Relaxed structures from a DFT study of one Sb atom on free-standing monolayer 1H-MoSe2 with a vacancy of one Mo and three of its Se neighbours (cut from the upper face)

They can include metastable forms and reference structures, such as a clean host or a free molecule. Learned potentials proposed many of the starting structures, and made any amorphous part.

A slab (Mo26SbSe51, net moment 1 μB), relaxed in r2SCAN+rVV10:
78
Lattice="14.8664 8.5831 0 -14.8664 8.5831 0 0 0 17" pbc="T T F"
Se 3.292 1.97 6.748
Se -3.308 13.332 6.746
Se -0.029 13.341 6.747
Se -3.292 1.927 6.779
Se -1.636 4.691 6.828
Se -8.27 4.781 6.822
Se -4.967 4.763 6.823
Se 1.637 4.765 6.785
Se 4.961 4.809 6.778
Se 8.266 4.784 6.784
Se -9.871 7.629 6.778
Se -6.603 7.624 6.812
Se -3.305 7.6 6.812
Se -0.012 7.59 6.827
Se 3.294 7.655 6.798
Se 6.597 7.662 6.792
Se 9.898 7.673 6.765
Se -8.245 10.493 6.785
Se -4.957 10.469 6.792
Se -1.668 10.462 6.804
Se 1.638 10.49 6.806
Se 4.939 10.513 6.812
Se 8.246 10.507 6.819
Se 3.304 13.369 6.784
Se -13.215 7.716 6.929
Se 13.485 7.827 7.357
Mo 4.972 2.894 8.423
Mo 3.3 5.744 8.442
Mo 6.61 5.752 8.439
Mo 9.936 5.751 8.426
Mo 11.487 8.617 8.416
Mo -11.479 8.659 8.413
Mo -6.598 11.449 8.44
Mo -0.029 11.446 8.447
Mo -1.708 14.268 8.377
Mo 1.6 14.274 8.412
Mo -1.705 2.795 8.493
Mo 1.727 2.905 8.467
Mo -9.931 5.748 8.466
Mo -6.614 5.727 8.479
Mo -3.299 5.697 8.472
Mo 0.001 5.66 8.477
Mo -8.253 8.593 8.461
Mo -4.953 8.572 8.468
Mo -1.665 8.56 8.47
Mo 1.641 8.58 8.467
Mo 4.945 8.6 8.463
Mo 8.246 8.588 8.466
Mo -3.324 11.44 8.452
Mo 9.905 11.438 8.478
Mo 3.283 11.466 8.464
Mo 6.591 11.456 8.474
Se 0.086 1.39 9.348
Se 3.346 1.934 10.11
Se -1.662 4.677 10.13
Se 1.682 4.743 10.132
Se -8.282 4.784 10.127
Se -4.961 4.763 10.132
Se 4.969 4.791 10.09
Se 8.277 4.791 10.08
Se -6.613 7.639 10.131
Se -3.307 7.609 10.132
Se -0.007 7.598 10.12
Se 3.298 7.638 10.12
Se 6.598 7.639 10.118
Se 9.928 7.622 10.114
Se -9.93 7.653 10.131
Se -8.253 10.522 10.099
Se -4.963 10.494 10.114
Se -1.67 10.486 10.109
Se 1.625 10.502 10.111
Se 4.93 10.509 10.125
Se 8.242 10.495 10.129
Se -3.307 13.384 10.095
Se -0.08 13.395 10.084
Se 3.252 13.399 10.118
Se 11.558 10.422 10.156
Sb -13.336 7.713 10.254

A slab (Mo26SbSe51, net moment 1 μB), relaxed in r2SCAN+rVV10:
78
Lattice="14.8664 8.5831 0 -14.8664 8.5831 0 0 0 17" pbc="T T F"
Se 3.357 1.94 6.811
Se -9.845 7.644 6.806
Se 9.842 7.657 6.83
Se 11.456 10.53 6.811
Se -3.366 13.295 6.789
Se -0.012 13.312 6.754
Se 3.348 13.278 6.779
Se -8.256 4.767 6.892
Se -4.978 4.796 6.906
Se -1.688 4.827 6.862
Se 1.647 4.839 6.856
Se 4.946 4.792 6.904
Se 8.233 4.776 6.898
Se -6.595 7.643 6.91
Se -0.018 7.635 6.936
Se 3.285 7.649 6.924
Se 6.57 7.637 6.91
Se -3.316 7.656 6.922
Se -8.244 10.506 6.896
Se -4.968 10.482 6.904
Se -1.658 10.487 6.909
Se 1.624 10.482 6.907
Se 4.94 10.472 6.902
Se 8.211 10.5 6.901
Se -0.018 1.892 7.029
Se -13.276 7.68 7.054
Se 13.296 7.716 7.123
Mo -1.726 14.26 8.348
Mo 1.715 14.252 8.336
Mo -11.472 8.551 8.41
Mo 11.462 8.604 8.438
Mo -1.827 2.906 8.473
Mo 1.761 2.926 8.465
Mo 4.966 2.866 8.541
Mo -9.948 5.744 8.498
Mo 9.925 5.75 8.51
Mo -3.321 11.46 8.547
Mo -0.015 11.494 8.534
Mo 3.293 11.452 8.543
Mo 9.865 11.455 8.549
Mo -6.625 5.739 8.563
Mo -3.321 5.748 8.567
Mo -0.016 5.696 8.564
Mo 3.288 5.736 8.567
Mo 6.592 5.736 8.565
Mo -8.262 8.588 8.553
Mo -4.963 8.599 8.584
Mo -1.669 8.6 8.585
Mo 1.636 8.596 8.584
Mo 4.935 8.592 8.584
Mo 8.229 8.583 8.558
Mo 6.571 11.448 8.559
Mo -6.604 11.451 8.56
Sb -0.028 1.209 9.583
Se -3.262 13.428 10.15
Se 3.244 13.421 10.142
Se -0.003 13.6 10.081
Se -1.677 4.717 10.204
Se 1.637 4.716 10.21
Se -4.979 4.776 10.218
Se 4.944 4.763 10.217
Se 8.283 4.796 10.194
Se -9.967 7.621 10.176
Se -6.629 7.64 10.23
Se -3.315 7.641 10.246
Se -0.017 7.615 10.229
Se 3.283 7.633 10.243
Se 6.597 7.634 10.234
Se 9.942 7.634 10.18
Se -11.585 10.406 10.154
Se 11.531 10.432 10.189
Se -8.265 10.5 10.212
Se -4.953 10.519 10.229
Se -1.65 10.546 10.212
Se 1.621 10.542 10.21
Se 4.922 10.513 10.229
Se 8.226 10.499 10.214
Se 6.553 13.377 10.191

A slab (Mo26SbSe51, net moment 1 μB), relaxed in r2SCAN+rVV10:
78
Lattice="14.8664 8.5831 0 -14.8664 8.5831 0 0 0 17" pbc="T T F"
Sb -1.809 15.074 6.009
Se -3.465 13.237 7.42
Se 0.151 13.256 7.364
Se 9.887 7.68 7.524
Se 3.392 13.298 7.495
Se 3.284 1.948 7.588
Se -3.29 2.004 7.599
Se -8.228 4.773 7.622
Se 4.941 4.77 7.632
Se 8.213 4.769 7.593
Se -6.587 7.627 7.636
Se 3.295 7.607 7.642
Se 6.586 7.634 7.618
Se -9.863 7.672 7.567
Se -4.971 10.442 7.602
Se -1.629 10.439 7.594
Se 1.676 10.441 7.611
Se -8.259 10.494 7.625
Se 4.975 10.466 7.614
Se 8.265 10.508 7.633
Se -1.624 4.714 7.681
Se 1.623 4.716 7.657
Se -4.945 4.793 7.653
Se -3.284 7.609 7.652
Se 0.009 7.574 7.67
Se -13.307 7.776 7.869
Se 13.462 8.008 8.002
Mo -1.649 14.234 8.894
Mo 1.73 14.274 9.037
Mo -9.921 5.747 9.229
Mo 9.924 5.762 9.174
Mo -11.484 8.609 9.195
Mo 11.431 8.679 9.217
Mo -3.299 11.431 9.218
Mo 3.323 11.45 9.246
Mo 0.02 11.478 9.204
Mo 1.687 2.81 9.306
Mo -4.953 2.885 9.298
Mo -6.602 5.736 9.302
Mo -3.291 5.72 9.319
Mo 0.007 5.662 9.334
Mo 3.297 5.705 9.3
Mo 6.599 5.731 9.275
Mo -8.241 8.583 9.286
Mo -4.942 8.578 9.299
Mo -1.637 8.576 9.301
Mo 1.658 8.568 9.302
Mo 4.949 8.577 9.292
Mo 8.253 8.573 9.264
Mo -9.911 11.442 9.283
Mo -6.594 11.446 9.26
Mo 6.603 11.445 9.278
Mo -1.678 2.828 9.353
Se 0.007 1.37 10.281
Se -3.196 13.452 10.736
Se -0.003 13.6 10.704
Se 3.253 13.421 10.848
Se 4.967 4.761 10.944
Se -9.939 7.621 10.913
Se 6.615 7.631 10.94
Se 9.942 7.603 10.907
Se -11.564 10.411 10.95
Se -8.241 10.503 10.932
Se -4.921 10.522 10.921
Se 1.639 10.541 10.902
Se 4.942 10.504 10.935
Se 8.252 10.485 10.934
Se -1.622 10.552 10.895
Se -6.558 13.376 10.884
Se 6.572 13.367 10.921
Se -1.659 4.703 10.991
Se 1.677 4.672 10.969
Se -4.963 4.776 10.968
Se -6.603 7.641 10.961
Se -3.287 7.64 10.97
Se 0.009 7.613 10.967
Se 3.304 7.62 10.962
Se 11.558 10.443 10.979

A slab (Mo26SbSe51, net moment 1 μB), relaxed in r2SCAN+rVV10:
78
Lattice="14.8664 8.5831 0 -14.8664 8.5831 0 0 0 17" pbc="T T F"
Se -3.307 1.92 6.754
Se 3.305 1.921 6.751
Se -8.293 4.79 6.85
Se -4.982 4.775 6.834
Se -1.656 4.756 6.78
Se 1.654 4.756 6.779
Se 4.981 4.776 6.833
Se 8.29 4.791 6.849
Se -6.624 7.648 6.848
Se -3.32 7.641 6.828
Se -0.001 7.608 6.841
Se 3.319 7.642 6.828
Se 6.622 7.649 6.848
Se -9.934 7.669 6.822
Se 9.932 7.669 6.823
Se -8.247 10.501 6.842
Se -4.944 10.511 6.85
Se -1.653 10.488 6.847
Se 1.652 10.488 6.847
Se 8.246 10.501 6.844
Se -3.251 13.394 6.836
Se 3.249 13.394 6.837
Se -13.337 7.708 6.907
Se 13.334 7.707 6.906
Se 4.943 10.511 6.851
Se -0.001 13.329 6.86
Mo -1.729 2.864 8.429
Mo 1.728 2.864 8.428
Mo -11.617 8.608 8.394
Mo 11.615 8.605 8.396
Mo -6.626 5.738 8.5
Mo -3.304 5.723 8.466
Mo -0.001 5.655 8.461
Mo 3.303 5.724 8.465
Mo 6.624 5.738 8.499
Mo -9.966 5.756 8.495
Mo 9.964 5.755 8.494
Mo -8.279 8.599 8.507
Mo -4.961 8.594 8.502
Mo -1.663 8.566 8.493
Mo 1.661 8.566 8.493
Mo 4.959 8.594 8.503
Mo 8.277 8.599 8.508
Mo -9.918 11.436 8.478
Mo -0.001 11.413 8.511
Mo 9.916 11.436 8.48
Mo -6.598 11.461 8.502
Mo -3.29 11.473 8.504
Mo 3.288 11.473 8.505
Mo 6.597 11.461 8.503
Mo -1.577 14.321 8.508
Mo 1.574 14.321 8.509
Se 0 1.387 9.162
Se -1.667 4.696 10.114
Se 1.665 4.695 10.113
Se -8.294 4.799 10.148
Se -4.954 4.767 10.131
Se 4.952 4.767 10.13
Se 8.291 4.799 10.148
Se -3.311 7.612 10.148
Se -0.001 7.574 10.126
Se 3.309 7.612 10.149
Se -10.015 7.66 10.12
Se 10.013 7.658 10.122
Se -11.611 10.431 10.128
Se 11.61 10.43 10.128
Se -6.624 7.643 10.161
Se 6.622 7.642 10.161
Se -8.268 10.511 10.154
Se -4.947 10.511 10.159
Se -1.665 10.463 10.158
Se 1.663 10.463 10.158
Se 4.945 10.511 10.16
Se 8.266 10.511 10.155
Se -0.002 13.265 10.249
Se -3.252 13.417 10.161
Se 3.249 13.418 10.162
Sb -0.002 16.033 10.21

A slab (Mo26SbSe51, net moment 1 μB), relaxed in r2SCAN+rVV10:
78
Lattice="14.8664 8.5831 0 -14.8664 8.5831 0 0 0 17" pbc="T T F"
Se -6.631 7.645 6.744
Se -3.305 7.641 6.74
Se 3.303 7.602 6.744
Se 6.62 7.624 6.74
Se -4.954 10.506 6.741
Se 4.962 10.485 6.74
Se -3.221 1.951 6.793
Se 1.627 4.683 6.827
Se 4.936 4.74 6.766
Se -8.293 4.796 6.779
Se -4.961 4.791 6.757
Se -1.631 4.757 6.788
Se 8.29 4.788 6.765
Se 0.006 7.588 6.778
Se -9.995 7.65 6.828
Se 9.957 7.655 6.786
Se -8.293 10.49 6.767
Se -1.645 10.498 6.758
Se 1.665 10.478 6.757
Se 8.266 10.494 6.758
Se -3.262 13.381 6.784
Se 0.081 13.411 6.802
Se 3.307 13.378 6.789
Se -11.739 10.386 6.858
Se 13.589 7.847 7.527
Mo 4.925 2.844 8.438
Mo -4.964 2.89 8.418
Mo -6.615 5.747 8.411
Mo 3.299 5.719 8.427
Mo 6.607 5.722 8.402
Mo 9.945 5.743 8.441
Mo -3.307 5.756 8.414
Mo -8.262 8.583 8.428
Mo -4.964 8.595 8.395
Mo -1.656 8.582 8.407
Mo 1.667 8.566 8.41
Mo 4.959 8.57 8.394
Mo 8.252 8.581 8.42
Mo -6.608 11.447 8.402
Mo -3.308 11.443 8.421
Mo 0.019 11.427 8.42
Mo 3.329 11.427 8.415
Mo 6.603 11.444 8.408
Mo -1.723 2.976 8.545
Mo -9.938 5.739 8.466
Mo -0.001 5.69 8.463
Mo 11.45 8.692 8.516
Mo -1.626 14.161 8.516
Mo 1.686 2.905 8.603
Mo -11.503 8.587 8.606
Mo 1.728 14.191 8.551
Se -0.057 1.749 9.765
Se 1.507 16.234 9.795
Se -8.246 4.766 10.075
Se -4.974 4.8 10.066
Se 4.971 4.768 10.069
Se 8.258 4.77 10.058
Se -6.595 7.644 10.072
Se 0.002 7.641 10.074
Se 3.319 7.633 10.071
Se 6.598 7.622 10.062
Se 9.864 7.631 10.142
Se -3.318 7.661 10.065
Se -8.252 10.507 10.07
Se -4.967 10.489 10.062
Se -1.648 10.475 10.068
Se 1.668 10.461 10.067
Se 4.974 10.463 10.065
Se 8.246 10.504 10.067
Se -3.33 13.312 10.144
Se 3.349 1.933 10.211
Se -3.383 1.98 10.168
Se -1.699 4.84 10.155
Se 1.684 4.817 10.169
Se -9.847 7.634 10.173
Se 0.018 13.256 10.167
Se 3.346 13.272 10.161
Sb 13.247 7.653 10.26

A slab (Mo26SbSe51, net moment 1 μB), relaxed in r2SCAN+rVV10:
78
Lattice="14.8664 8.5831 0 -14.8664 8.5831 0 0 0 17" pbc="T T F"
Sb 1.517 16.277 6.747
Se -3.248 1.946 6.843
Se 3.222 1.955 6.915
Se -4.97 4.782 6.869
Se -1.639 4.758 6.886
Se 1.618 4.755 6.905
Se 4.947 4.787 6.889
Se 8.28 4.791 6.878
Se -6.638 7.643 6.873
Se -3.319 7.633 6.88
Se -0.014 7.604 6.919
Se 3.293 7.635 6.885
Se 6.621 7.644 6.866
Se -9.981 7.651 6.88
Se 9.982 7.685 6.868
Se -8.286 10.509 6.887
Se -4.968 10.492 6.878
Se -1.667 10.469 6.909
Se 1.624 10.471 6.9
Se 4.941 10.492 6.868
Se 8.259 10.5 6.866
Se -3.269 13.339 6.867
Se -0.005 13.303 6.89
Se 3.27 13.358 6.868
Se 6.579 13.365 6.872
Se -1.162 16.399 7.65
Mo -4.956 2.87 8.52
Mo -6.628 5.731 8.524
Mo -3.318 5.732 8.533
Mo 3.294 5.743 8.547
Mo 6.618 5.747 8.528
Mo 9.962 5.753 8.521
Mo -8.29 8.591 8.535
Mo -4.978 8.585 8.535
Mo 4.963 8.587 8.53
Mo 8.28 8.593 8.526
Mo 11.591 8.662 8.506
Mo 3.296 11.435 8.538
Mo 6.597 11.448 8.519
Mo -6.613 11.456 8.531
Mo -1.656 14.221 8.532
Mo 4.92 14.311 8.533
Mo -1.721 2.91 8.584
Mo 1.653 2.93 8.624
Mo 4.937 2.886 8.552
Mo -0.015 5.688 8.573
Mo -11.563 8.644 8.588
Mo -1.679 8.567 8.56
Mo 1.649 8.574 8.559
Mo -3.327 11.438 8.556
Mo -0.024 11.414 8.577
Mo 1.626 14.196 8.588
Se -0.038 1.577 9.647
Se 1.574 16.172 10.07
Se -4.979 4.772 10.179
Se -1.699 4.759 10.235
Se 4.969 4.798 10.195
Se 8.284 4.799 10.171
Se -9.928 7.621 10.216
Se -6.638 7.634 10.186
Se -3.34 7.624 10.206
Se -0.013 7.618 10.215
Se 3.319 7.643 10.207
Se 6.63 7.647 10.186
Se 9.983 7.655 10.171
Se -8.268 10.504 10.192
Se -4.985 10.487 10.2
Se -1.688 10.466 10.22
Se 1.654 10.478 10.214
Se 4.959 10.49 10.186
Se 8.256 10.504 10.175
Se 11.548 10.471 10.22
Se 3.321 13.318 10.222
Se -3.312 13.367 10.213
Se 6.589 13.356 10.176
Se 3.296 1.939 10.252
Se 1.664 4.784 10.253
Se -0.064 13.332 10.252

A slab (Mo26SbSe51, net moment 1 μB), relaxed in r2SCAN+rVV10:
78
Lattice="14.8664 8.5831 0 -14.8664 8.5831 0 0 0 17" pbc="T T F"
Se -13.172 7.663 6.47
Se -3.415 13.224 6.528
Se -0.015 13.32 6.514
Se 9.864 7.646 6.608
Se 3.323 13.329 6.58
Se -1.691 16.16 6.616
Se -4.908 4.738 6.737
Se 8.197 4.744 6.67
Se -8.246 4.772 6.692
Se 4.913 4.771 6.746
Se -6.618 7.609 6.716
Se -3.282 7.58 6.75
Se 6.589 7.637 6.713
Se -9.951 7.693 6.671
Se -4.994 10.428 6.685
Se -1.652 10.448 6.691
Se -8.315 10.487 6.715
Se 1.64 10.477 6.699
Se 4.96 10.489 6.701
Se 8.311 10.501 6.713
Se -3.094 1.932 6.781
Se 3.181 1.983 6.785
Se -1.547 4.675 6.834
Se 1.603 4.703 6.85
Se 0.007 7.582 6.791
Se 3.282 7.621 6.755
Mo -1.799 14.254 8.058
Mo 1.664 14.351 8.1
Mo 11.537 8.465 8.229
Mo -9.955 5.76 8.299
Mo -11.618 8.609 8.323
Mo -6.625 11.425 8.343
Mo -3.334 11.424 8.31
Mo -0.019 11.499 8.3
Mo 3.29 11.487 8.328
Mo -4.962 14.291 8.265
Mo -4.898 2.832 8.385
Mo 4.936 2.869 8.41
Mo -6.6 5.705 8.37
Mo -3.278 5.683 8.422
Mo 3.303 5.736 8.44
Mo 6.596 5.724 8.366
Mo -8.288 8.576 8.365
Mo -4.968 8.557 8.375
Mo -1.651 8.585 8.4
Mo 1.648 8.608 8.408
Mo 4.953 8.601 8.38
Mo 8.279 8.571 8.35
Mo 6.615 11.447 8.351
Mo 0.016 5.71 8.507
Sb 0.346 0.344 8.649
Mo -1.482 2.856 8.574
Mo 1.613 2.897 8.603
Se -0.051 13.615 9.802
Se -3.279 13.404 9.901
Se 3.196 13.47 9.91
Se -4.957 4.725 10.046
Se -10.001 7.625 9.988
Se -6.633 7.611 10.026
Se -3.315 7.629 10.05
Se 6.629 7.64 10.021
Se 9.97 7.562 9.969
Se 11.624 10.304 10.012
Se -8.251 10.48 10.028
Se -4.959 10.492 10.002
Se 4.939 10.539 10.007
Se 8.279 10.479 10.011
Se -1.653 10.559 9.99
Se 1.622 10.587 9.998
Se -6.579 13.351 9.975
Se 6.559 13.368 9.986
Se 4.982 4.777 10.063
Se -0.002 7.686 10.097
Se 3.317 7.681 10.066
Se -11.534 10.434 10.101
Se -1.68 4.765 10.154
Se 1.713 4.828 10.184
Se 0.043 2.139 10.53

A slab (Mo26SbSe51, net moment 1 μB), relaxed in r2SCAN+rVV10:
78
Lattice="14.8664 8.5831 0 -14.8664 8.5831 0 0 0 17" pbc="T T F"
Sb 0.005 1.867 6.741
Se -9.83 7.637 6.846
Se 9.815 7.63 6.835
Se -11.46 10.523 6.831
Se 11.475 10.522 6.832
Se -3.337 13.292 6.824
Se -0.002 13.301 6.788
Se 3.327 13.302 6.83
Se -4.971 4.772 6.93
Se -1.673 4.812 6.855
Se 1.676 4.808 6.858
Se 4.971 4.773 6.932
Se -6.575 7.625 6.933
Se -3.301 7.64 6.936
Se 0.001 7.63 6.941
Se 3.3 7.642 6.936
Se 6.571 7.628 6.934
Se -8.224 10.49 6.933
Se -4.951 10.471 6.927
Se -1.642 10.476 6.928
Se 1.643 10.479 6.929
Se 4.949 10.476 6.927
Se 8.225 10.492 6.93
Se -6.62 13.34 6.923
Se 6.614 13.345 6.926
Se 13.295 7.736 7.187
Se -13.334 7.765 7.25
Mo 11.422 8.565 8.442
Mo -1.685 14.25 8.39
Mo 1.671 14.255 8.397
Mo -1.786 2.914 8.484
Mo 1.806 2.902 8.484
Mo -9.94 5.74 8.537
Mo 9.934 5.735 8.532
Mo -11.43 8.594 8.458
Mo -6.607 5.725 8.591
Mo -3.303 5.726 8.578
Mo -0.001 5.683 8.558
Mo 3.304 5.73 8.579
Mo 6.607 5.726 8.59
Mo -8.229 8.569 8.585
Mo -4.943 8.584 8.604
Mo -1.651 8.583 8.596
Mo 1.651 8.584 8.597
Mo 4.94 8.587 8.604
Mo 8.23 8.571 8.582
Mo -9.883 11.437 8.582
Mo -6.584 11.438 8.588
Mo -3.304 11.446 8.57
Mo 3.302 11.45 8.572
Mo 6.584 11.439 8.588
Mo 9.885 11.435 8.577
Mo -0.001 11.479 8.561
Se -0.001 1.476 9.474
Se -0.007 13.558 10.139
Se -1.648 4.719 10.216
Se 1.651 4.715 10.213
Se -4.953 4.756 10.239
Se 4.954 4.762 10.24
Se -9.932 7.619 10.212
Se 0 7.594 10.234
Se 9.93 7.611 10.209
Se -11.565 10.4 10.211
Se 11.574 10.385 10.191
Se -8.237 10.484 10.243
Se -1.637 10.521 10.231
Se 1.635 10.522 10.232
Se 8.242 10.485 10.241
Se -6.569 13.366 10.22
Se -3.248 13.413 10.17
Se 3.24 13.416 10.173
Se 6.567 13.367 10.221
Se -6.597 7.623 10.259
Se -3.292 7.619 10.258
Se 3.292 7.622 10.259
Se 6.598 7.627 10.257
Se -4.932 10.502 10.254
Se 4.931 10.505 10.254

A slab (Mo26SbSe51, net moment 1 μB), relaxed in r2SCAN+rVV10:
78
Lattice="14.8664 8.5831 0 -14.8664 8.5831 0 0 0 17" pbc="T T F"
Sb 0.01 1.76 6.747
Se -0.063 13.384 6.844
Se 3.346 1.932 6.891
Se -4.959 4.741 6.888
Se -1.637 4.701 6.882
Se 1.661 4.74 6.87
Se 4.984 4.758 6.901
Se -6.603 7.621 6.88
Se -3.301 7.6 6.875
Se 0.001 7.603 6.873
Se 3.308 7.62 6.869
Se 6.606 7.622 6.885
Se 9.938 7.612 6.905
Se -9.918 7.67 6.868
Se 11.559 10.401 6.915
Se -8.234 10.492 6.91
Se -4.952 10.479 6.881
Se -1.657 10.475 6.871
Se 1.643 10.49 6.867
Se 4.935 10.499 6.867
Se 8.245 10.478 6.89
Se -6.579 13.357 6.92
Se -3.302 13.372 6.886
Se 3.219 13.39 6.869
Se 6.576 13.363 6.879
Se -13.621 7.965 7.652
Mo -6.615 5.716 8.533
Mo -3.296 5.695 8.536
Mo 0.011 5.694 8.534
Mo 3.314 5.724 8.539
Mo -9.964 5.755 8.523
Mo -11.488 8.626 8.534
Mo -4.947 8.567 8.537
Mo -1.65 8.565 8.526
Mo 1.652 8.576 8.52
Mo 4.947 8.592 8.531
Mo 8.244 8.569 8.547
Mo -3.306 11.431 8.534
Mo -0.009 11.444 8.521
Mo 6.58 11.445 8.529
Mo 3.283 11.462 8.527
Mo 1.568 14.294 8.507
Mo -1.706 2.832 8.588
Mo 1.757 2.897 8.589
Mo 6.615 5.728 8.56
Mo -8.243 8.57 8.558
Mo 11.502 8.555 8.623
Mo -9.875 11.443 8.578
Mo -6.581 11.433 8.561
Mo 9.897 11.419 8.553
Mo -1.66 14.226 8.584
Mo -4.919 14.314 8.573
Se -1.346 16.351 9.644
Se 0.074 1.866 10.073
Se -4.964 4.757 10.193
Se -1.637 4.76 10.216
Se 1.671 4.805 10.223
Se 4.964 4.781 10.215
Se -9.921 7.619 10.215
Se -6.591 7.61 10.202
Se -3.293 7.604 10.188
Se 0.004 7.616 10.178
Se 3.301 7.637 10.187
Se 6.587 7.64 10.207
Se -8.221 10.476 10.221
Se -4.934 10.466 10.207
Se -1.645 10.473 10.18
Se 1.64 10.485 10.176
Se 4.928 10.505 10.187
Se 8.225 10.491 10.195
Se -3.273 13.32 10.235
Se -6.591 13.351 10.215
Se 0.023 13.353 10.221
Se 3.244 13.405 10.172
Se 6.567 13.362 10.172
Se 9.891 7.637 10.253
Se -11.516 10.45 10.252
Se 11.538 10.472 10.252

A slab (Mo26SbSe51, net moment 1 μB), relaxed in r2SCAN+rVV10:
78
Lattice="14.8664 8.5831 0 -14.8664 8.5831 0 0 0 17" pbc="T T F"
Sb -0.981 0.571 6.785
Se -3.379 1.953 6.753
Se -1.623 4.691 6.84
Se -4.974 4.794 6.843
Se 4.968 4.753 6.844
Se -3.291 7.611 6.842
Se 3.306 7.61 6.839
Se 6.63 7.629 6.841
Se 9.995 7.644 6.838
Se -4.937 10.498 6.839
Se -1.632 10.487 6.846
Se 8.229 10.494 6.843
Se 3.224 1.897 6.872
Se 1.622 4.667 6.877
Se -8.308 4.796 6.874
Se -6.62 7.644 6.852
Se 0.008 7.586 6.853
Se -9.967 7.678 6.883
Se -8.263 10.49 6.868
Se 1.65 10.493 6.87
Se 4.937 10.494 6.851
Se -6.565 13.366 6.852
Se -3.227 13.426 6.879
Se -0.029 13.422 6.87
Se 3.233 13.375 6.885
Se -13.667 7.889 7.831
Mo -1.676 2.789 8.494
Mo -4.984 2.878 8.491
Mo 4.944 2.86 8.519
Mo -6.618 5.74 8.508
Mo -3.288 5.696 8.497
Mo 0 5.66 8.507
Mo 3.306 5.698 8.492
Mo 6.625 5.723 8.497
Mo -9.97 5.756 8.537
Mo 9.966 5.753 8.505
Mo -8.259 8.583 8.533
Mo -4.946 8.582 8.498
Mo -1.643 8.567 8.499
Mo 1.656 8.56 8.501
Mo 4.962 8.575 8.498
Mo 8.291 8.582 8.496
Mo 11.615 8.643 8.491
Mo 3.304 11.443 8.534
Mo 6.587 11.444 8.508
Mo -6.586 11.452 8.5
Mo -3.282 11.453 8.493
Mo -0.005 11.454 8.521
Mo 1.64 2.806 8.602
Mo -11.523 8.644 8.567
Mo 1.615 14.238 8.569
Mo -1.603 14.338 8.605
Se 0.005 1.766 10.095
Se -3.324 1.919 10.141
Se 6.631 7.63 10.15
Se -6.573 13.369 10.15
Se -1.523 16.279 10.091
Se -1.643 4.702 10.165
Se 1.674 4.729 10.177
Se -8.28 4.78 10.158
Se -4.959 4.771 10.155
Se 4.969 4.774 10.156
Se -9.922 7.639 10.219
Se -6.591 7.638 10.172
Se -3.293 7.61 10.151
Se 0.002 7.592 10.152
Se 3.311 7.606 10.152
Se 9.975 7.655 10.163
Se -11.554 10.484 10.242
Se -8.242 10.51 10.165
Se -4.934 10.496 10.153
Se -1.651 10.476 10.158
Se 1.644 10.465 10.166
Se 4.957 10.471 10.172
Se 8.255 10.491 10.154
Se 0.012 13.344 10.247
Se -3.259 13.352 10.177
Se 3.29 13.356 10.219

A slab (Mo26SbSe51, net moment 1 μB), relaxed in r2SCAN+rVV10:
78
Lattice="14.8664 8.5831 0 -14.8664 8.5831 0 0 0 17" pbc="T T F"
Se -3.35 1.938 6.754
Se 3.352 1.959 6.811
Se 1.691 4.838 6.806
Se -1.7 4.864 6.779
Se 9.825 7.624 6.789
Se -3.321 13.298 6.83
Se -0.025 13.259 6.811
Se -4.983 4.77 6.907
Se 4.97 4.795 6.895
Se 8.247 4.763 6.897
Se -9.859 7.611 6.856
Se -6.606 7.624 6.924
Se -3.334 7.646 6.902
Se 6.588 7.643 6.904
Se -0.005 7.653 6.892
Se 3.316 7.654 6.91
Se -8.25 10.491 6.903
Se -4.973 10.474 6.91
Se -1.673 10.464 6.901
Se 1.658 10.478 6.906
Se 4.967 10.488 6.922
Se 8.247 10.508 6.909
Se 3.331 13.312 6.863
Se 6.597 13.353 6.936
Se 1.623 16.225 7.029
Se 0.007 1.849 7.053
Se -1.543 16.26 7.123
Mo -1.671 2.963 8.336
Mo 11.481 8.562 8.348
Mo 1.663 2.976 8.41
Mo -1.69 14.228 8.438
Mo -4.925 2.844 8.534
Mo 4.959 2.888 8.541
Mo -3.308 5.729 8.543
Mo -0.005 5.699 8.498
Mo 9.936 5.74 8.509
Mo 8.259 8.581 8.547
Mo -11.458 8.666 8.465
Mo -0.02 11.419 8.549
Mo 1.597 14.151 8.472
Mo -9.948 5.742 8.564
Mo -6.61 5.723 8.585
Mo 3.3 5.737 8.553
Mo 6.609 5.742 8.559
Mo -8.262 8.583 8.567
Mo -4.965 8.582 8.584
Mo -1.673 8.57 8.559
Mo 1.651 8.579 8.563
Mo 4.96 8.589 8.584
Mo -6.609 11.444 8.565
Mo -3.325 11.438 8.558
Mo 3.311 11.437 8.567
Mo 6.607 11.441 8.585
Sb 1.027 16.557 9.584
Se -3.095 1.801 10.081
Se -1.628 4.702 10.142
Se 9.992 7.647 10.149
Se 3.214 1.951 10.154
Se -4.933 4.736 10.21
Se 1.611 4.745 10.177
Se 4.955 4.779 10.211
Se 8.29 4.796 10.193
Se -6.621 7.63 10.243
Se -3.307 7.61 10.229
Se -0.011 7.59 10.191
Se 3.296 7.625 10.23
Se 6.628 7.637 10.229
Se -9.97 7.663 10.21
Se -8.275 10.504 10.217
Se -4.963 10.5 10.234
Se -1.667 10.478 10.214
Se 1.641 10.486 10.218
Se 4.954 10.495 10.246
Se 8.302 10.485 10.212
Se -3.29 13.396 10.18
Se -0.072 13.373 10.188
Se 3.24 13.376 10.204
Se 6.581 13.364 10.229
